Relaxed crystal structures

KTi(SO4)2·H2O (P21/m), relaxed in r2SCAN+U:
{"group": "P2_1/m", "cell": {"a": 7.642, "b": 5.292, "c": 9.1, "beta": 101.55}, "sites": [["K", "2e", 0.0722, 0.25, 0.2184], ["Ti", "2e", 0.5858, 0.25, 0.2341], ["H", "2e", 0.4772, 0.25, 0.5026], ["H", "2e", 0.6928, 0.25, 0.5363], ["S", "2e", 0.1651, 0.25, 0.644], ["S", "2e", 0.6654, 0.25, 0.8854], ["O", "2e", 0.2496, 0.25, 0.5139], ["O", "2e", 0.5625, 0.25, 0.0064], ["O", "2e", 0.5852, 0.25, 0.4593], ["O", "2e", 0.8568, 0.25, 0.9383], ["O", "2e", 0.9716, 0.25, 0.6079], ["O", "4f", 0.2267, 0.023, 0.7416], ["O", "4f", 0.3886, 0.523, 0.2116]]}

KTi(SO4)2 (C2/m), relaxed in r2SCAN+U:
{"group": "C2/m", "cell": {"a": 8.302, "b": 5.274, "c": 7.81, "beta": 94.95}, "sites": [["K", "2c", 0, 0, 0.5], ["Ti", "2a", 0, 0, 0], ["S", "4i", 0.3698, 0, 0.2032], ["O", "4i", 0.2416, 0, 0.0593], ["O", "4i", 0.3097, 0, 0.3714], ["O", "8j", 0.4733, 0.2286, 0.1837]]}

NaCaTiOsO6 (P21), relaxed in r2SCAN+U:
{"group": "P2_1", "cell": {"a": 5.361, "b": 5.428, "c": 7.652, "beta": 90}, "sites": [["Na", "2a", 0.7459, 0.025, 0.0005], ["Ca", "2a", 0.7586, 0.9534, 0.5008], ["Os", "2a", 0.2522, -0.0052, 0.7513], ["Ti", "2a", 0.747, 0.4931, 0.7606], ["O", "2a", 0.8167, 0.4806, 0.0015], ["O", "2a", 0.6762, 0.5122, 0.4996], ["O", "2a", 0.4557, 0.29, 0.7808], ["O", "2a", 0.041, 0.7091, 0.707], ["O", "2a", 0.4541, 0.2913, 0.2198], ["O", "2a", 0.0376, 0.709, 0.2927]]}

KBaTiOsO6 (P4/nmm), relaxed in r2SCAN+U:
{"group": "P4/nmm", "origin": 2, "cell": {"a": 5.565, "c": 8.059}, "sites": [["K", "2a", 0.75, 0.25, 0], ["Ba", "2b", 0.75, 0.25, 0.5], ["Ti", "2c", 0.25, 0.25, 0.2265], ["Os", "2c", 0.25, 0.25, 0.7527], ["O", "2c", 0.25, 0.25, 0.5111], ["O", "2c", 0.25, 0.25, 0.9988], ["O", "8j", 0, 0, 0.2497]]}

NaSrTiRuO6 (P-1), relaxed in r2SCAN+U:
{"group": "P-1", "cell": {"a": 5.46, "b": 5.47, "c": 7.746, "alpha": 90.01, "beta": 90.03, "gamma": 90.29}, "sites": [["Na", "2i", 0.2482, 0.2465, 0.5001], ["Sr", "2i", 0.2503, 0.2502, 0], ["Ti", "2i", 0.2495, 0.7491, 0.2656], ["Ru", "2i", 0.2503, 0.7492, 0.7482], ["O", "2i", -0.0022, -0.0006, 0.2609], ["O", "2i", 0.0008, 0.4988, 0.2197], ["O", "2i", 0.2332, 0.7025, 0.502], ["O", "2i", 0.263, 0.7872, 0.998], ["O", "2i", 0.4982, 0.4989, 0.7675], ["O", "2i", 0.5016, 0.9973, 0.7236]]}

KSrTiOsO6 (F-43m), relaxed in r2SCAN+U:
{"group": "F-43m", "cell": {"a": 7.819}, "sites": [["K", "4c", 0.25, 0.25, 0.25], ["Sr", "4d", 0.75, 0.75, 0.75], ["Os", "4a", 0, 0, 0], ["Ti", "4b", 0.5, 0.5, 0.5], ["O", "24f", 0.2492, 0, 0]]}

KSrTiOsO6 (Fddd), relaxed in r2SCAN+U:
{"group": "Fddd", "origin": 1, "cell": {"a": 11.061, "b": 11.062, "c": 15.661}, "sites": [["K", "16g", 0, 0, 0.1247], ["Sr", "16g", 0, 0, 0.625], ["Os", "16e", 0.2497, 0, 0], ["Ti", "16f", 0, 0.2457, 0], ["O", "32h", 0.2546, 0.9951, 0.1246], ["O", "32h", 0.1274, 0.1268, 0.9988], ["O", "32h", 0.3768, 0.8777, 0.0015]]}

KSrTiOsO6 (Fddd), relaxed in HSE06:
{"group": "Fddd", "origin": 1, "cell": {"a": 11.025, "b": 11.032, "c": 15.609}, "sites": [["K", "16g", 0, 0, 0.125], ["Sr", "16g", 0, 0, 0.6247], ["Os", "16e", 0.25, 0, 0], ["Ti", "16f", 0, 0.2444, 0], ["O", "32h", 0.2545, 0.9946, 0.1247], ["O", "32h", 0.1269, 0.1272, 0.9987], ["O", "32h", 0.3766, 0.878, 0.0013]]}

KSrTiOsO6 (P4/nmm), relaxed in r2SCAN+U:
{"group": "P4/nmm", "origin": 2, "cell": {"a": 5.531, "c": 7.831}, "sites": [["K", "2a", 0.75, 0.25, 0], ["Sr", "2b", 0.75, 0.25, 0.5], ["Ti", "2c", 0.25, 0.25, 0.2413], ["Os", "2c", 0.25, 0.25, 0.7504], ["O", "2c", 0.25, 0.25, 0.5011], ["O", "2c", 0.25, 0.25, 0.9991], ["O", "8j", -0.0007, -0.0007, 0.2589]]}

KSrTiOsO6 (P4mm), relaxed in r2SCAN+U:
{"group": "P4mm", "cell": {"a": 3.885, "c": 7.941}, "sites": [["K", "1a", 0, 0, 0], ["Sr", "1a", 0, 0, 0.4749], ["Ti", "1b", 0.5, 0.5, 0.2324], ["Os", "1b", 0.5, 0.5, 0.7467], ["O", "1b", 0.5, 0.5, 0.9947], ["O", "1b", 0.5, 0.5, 0.5026], ["O", "2c", 0.5, 0, 0.2572], ["O", "2c", 0.5, 0, 0.7411]]}
